Relaxed crystal structures

Sn7Ge15IrO44(AsO4) (P1), no spin, relaxed in r2SCANh:
{"group": "P1", "cell": {"a": 9.948, "b": 9.002, "c": 11.162, "alpha": 89.95, "beta": 109.78, "gamma": 89.85}, "sites": [["Ir", "1a", 0.0015, 0.0866, 0.1277], ["Sn", "1a", 0.9986, 0.899, 0.3739], ["Sn", "1a", 0.9994, 0.1003, 0.6251], ["Sn", "1a", 0.9973, 0.8989, 0.8746], ["Sn", "1a", 0.504, 0.5963, 0.123], ["Sn", "1a", 0.5012, 0.6004, 0.6239], ["Sn", "1a", 0.4994, 0.4014, 0.3723], ["Sn", "1a", 0.5047, 0.3985, 0.875], ["Ge", "1a", 0.1931, 0.4024, 0.1173], ["Ge", "1a", 0.8101, 0.4013, 0.1317], ["Ge", "1a", 0.8039, 0.587, 0.3774], ["Ge", "1a", 0.1955, 0.5842, 0.368], ["Ge", "1a", 0.6974, 0.9157, 0.1216], ["As", "1a", 0.3014, 0.9157, 0.1286], ["Ge", "1a", 0.2944, 0.0896, 0.3787], ["Ge", "1a", 0.6974, 0.0895, 0.3708], ["Ge", "1a", 0.1991, 0.4126, 0.6215], ["Ge", "1a", 0.8031, 0.4127, 0.6282], ["Ge", "1a", 0.806, 0.5835, 0.8813], ["Ge", "1a", 0.1983, 0.5883, 0.8714], ["Ge", "1a", 0.6959, 0.9147, 0.6205], ["Ge", "1a", 0.3018, 0.9117, 0.6292], ["Ge", "1a", 0.3003, 0.0898, 0.8769], ["Ge", "1a", 0.7048, 0.0884, 0.8749], ["O", "1a", 0.1074, 0.0747, 0.3212], ["O", "1a", 0.8862, 0.0705, 0.4334], ["O", "1a", 0.886, 0.9248, 0.182], ["O", "1a", 0.1191, 0.9226, 0.0733], ["O", "1a", 0.6127, 0.5725, 0.3165], ["O", "1a", 0.3862, 0.5688, 0.43], ["O", "1a", 0.3846, 0.4348, 0.1792], ["O", "1a", 0.6177, 0.4268, 0.0679], ["O", "1a", 0.1128, 0.0697, 0.8194], ["O", "1a", 0.8942, 0.0719, 0.9333], ["O", "1a", 0.8866, 0.9287, 0.6814], ["O", "1a", 0.1125, 0.9297, 0.5688], ["O", "1a", 0.6152, 0.5702, 0.8179], ["O", "1a", 0.3886, 0.5694, 0.9315], ["O", "1a", 0.389, 0.4295, 0.6817], ["O", "1a", 0.613, 0.4299, 0.5664], ["O", "1a", 0.1299, 0.4886, 0.2269], ["O", "1a", 0.8711, 0.4756, 0.0159], ["O", "1a", 0.8673, 0.5181, 0.2627], ["O", "1a", 0.1304, 0.5015, 0.4771], ["O", "1a", 0.6285, 0.9866, 0.2334], ["O", "1a", 0.3686, 0.9991, 0.0266], ["O", "1a", 0.3642, 0.9993, 0.2702], ["O", "1a", 0.6294, 0.0173, 0.4825], ["O", "1a", 0.1315, 0.4981, 0.7276], ["O", "1a", 0.8684, 0.483, 0.5147], ["O", "1a", 0.8691, 0.5167, 0.7649], ["O", "1a", 0.1319, 0.5097, 0.9803], ["O", "1a", 0.6351, 0.9864, 0.7363], ["O", "1a", 0.3679, 0.997, 0.5214], ["O", "1a", 0.3697, 0.9982, 0.7755], ["O", "1a", 0.6314, 0.0185, 0.9836], ["O", "1a", 0.1515, 0.2186, 0.0939], ["O", "1a", 0.8566, 0.2196, 0.1643], ["O", "1a", 0.8518, 0.7701, 0.4028], ["O", "1a", 0.1506, 0.7693, 0.3529], ["O", "1a", 0.6429, 0.7339, 0.0952], ["O", "1a", 0.3539, 0.7395, 0.1463], ["O", "1a", 0.349, 0.2698, 0.3905], ["O", "1a", 0.6477, 0.2726, 0.3465], ["O", "1a", 0.1548, 0.2275, 0.6099], ["O", "1a", 0.8513, 0.2292, 0.6517], ["O", "1a", 0.855, 0.7668, 0.906], ["O", "1a", 0.1541, 0.7741, 0.8579], ["O", "1a", 0.6465, 0.7317, 0.5963], ["O", "1a", 0.3493, 0.7278, 0.6452], ["O", "1a", 0.3533, 0.2708, 0.8986], ["O", "1a", 0.6524, 0.2708, 0.8472]]}

Sn7Ge15IrO44(AsO4) (P1), relaxed in r2SCAN:
{"group": "P1", "cell": {"a": 9.975, "b": 9.034, "c": 11.163, "alpha": 90.12, "beta": 109.81, "gamma": 89.93}, "sites": [["Ir", "1a", 0.0009, 0.0884, 0.1274], ["Sn", "1a", 0.9946, 0.8949, 0.375], ["Sn", "1a", 0.9997, 0.1019, 0.6274], ["Sn", "1a", 0.0008, 0.8993, 0.8793], ["Sn", "1a", 0.5024, 0.6001, 0.1229], ["Sn", "1a", 0.5014, 0.5995, 0.6238], ["Sn", "1a", 0.4991, 0.4012, 0.3702], ["Sn", "1a", 0.5035, 0.3982, 0.8749], ["Ge", "1a", 0.1921, 0.403, 0.1159], ["Ge", "1a", 0.8097, 0.4033, 0.1317], ["Ge", "1a", 0.8048, 0.5836, 0.3791], ["Ge", "1a", 0.1943, 0.5873, 0.3666], ["Ge", "1a", 0.6953, 0.9154, 0.1209], ["Ge", "1a", 0.3014, 0.9118, 0.1277], ["As", "1a", 0.2936, 0.0888, 0.3762], ["Ge", "1a", 0.6957, 0.0851, 0.3725], ["Ge", "1a", 0.1962, 0.4145, 0.6197], ["Ge", "1a", 0.8016, 0.4098, 0.6286], ["Ge", "1a", 0.8052, 0.5847, 0.8811], ["Ge", "1a", 0.1983, 0.5888, 0.8712], ["Ge", "1a", 0.6995, 0.911, 0.6236], ["Ge", "1a", 0.3003, 0.9141, 0.6307], ["Ge", "1a", 0.3032, 0.0901, 0.8814], ["Ge", "1a", 0.7037, 0.0891, 0.8745], ["O", "1a", 0.111, 0.079, 0.3236], ["O", "1a", 0.8856, 0.0688, 0.434], ["O", "1a", 0.8853, 0.9269, 0.184], ["O", "1a", 0.1139, 0.924, 0.0728], ["O", "1a", 0.614, 0.5694, 0.3171], ["O", "1a", 0.3848, 0.5653, 0.4292], ["O", "1a", 0.3845, 0.4288, 0.1789], ["O", "1a", 0.617, 0.4277, 0.0685], ["O", "1a", 0.1145, 0.0706, 0.8196], ["O", "1a", 0.8934, 0.0747, 0.9346], ["O", "1a", 0.8893, 0.9274, 0.6838], ["O", "1a", 0.1121, 0.9305, 0.5684], ["O", "1a", 0.614, 0.5705, 0.8176], ["O", "1a", 0.3885, 0.5703, 0.9299], ["O", "1a", 0.3866, 0.4315, 0.6798], ["O", "1a", 0.6108, 0.4267, 0.5651], ["O", "1a", 0.1289, 0.4863, 0.2277], ["O", "1a", 0.8707, 0.474, 0.0142], ["O", "1a", 0.8685, 0.5248, 0.261], ["O", "1a", 0.1281, 0.5097, 0.4774], ["O", "1a", 0.6273, 0.9777, 0.237], ["O", "1a", 0.3741, 0.9995, 0.0262], ["O", "1a", 0.3657, 0.0047, 0.2777], ["O", "1a", 0.6298, 0.016, 0.4867], ["O", "1a", 0.1283, 0.4976, 0.727], ["O", "1a", 0.868, 0.4726, 0.5127], ["O", "1a", 0.8673, 0.5187, 0.7629], ["O", "1a", 0.1298, 0.5108, 0.9794], ["O", "1a", 0.634, 0.9818, 0.7375], ["O", "1a", 0.3638, 1.0052, 0.5188], ["O", "1a", 0.3714, 0.0076, 0.7726], ["O", "1a", 0.632, 0.0245, 0.9863], ["O", "1a", 0.1515, 0.2185, 0.0941], ["O", "1a", 0.8597, 0.2236, 0.1697], ["O", "1a", 0.8525, 0.7665, 0.4108], ["O", "1a", 0.1514, 0.7736, 0.3519], ["O", "1a", 0.6448, 0.7329, 0.0917], ["O", "1a", 0.3567, 0.7313, 0.1536], ["O", "1a", 0.3454, 0.2653, 0.395], ["O", "1a", 0.6434, 0.267, 0.3452], ["O", "1a", 0.1499, 0.2298, 0.6019], ["O", "1a", 0.8494, 0.2267, 0.6553], ["O", "1a", 0.8527, 0.7683, 0.9049], ["O", "1a", 0.1554, 0.7745, 0.8563], ["O", "1a", 0.6472, 0.7289, 0.5944], ["O", "1a", 0.3504, 0.7324, 0.6409], ["O", "1a", 0.3489, 0.2743, 0.8957], ["O", "1a", 0.6494, 0.2705, 0.8428]]}
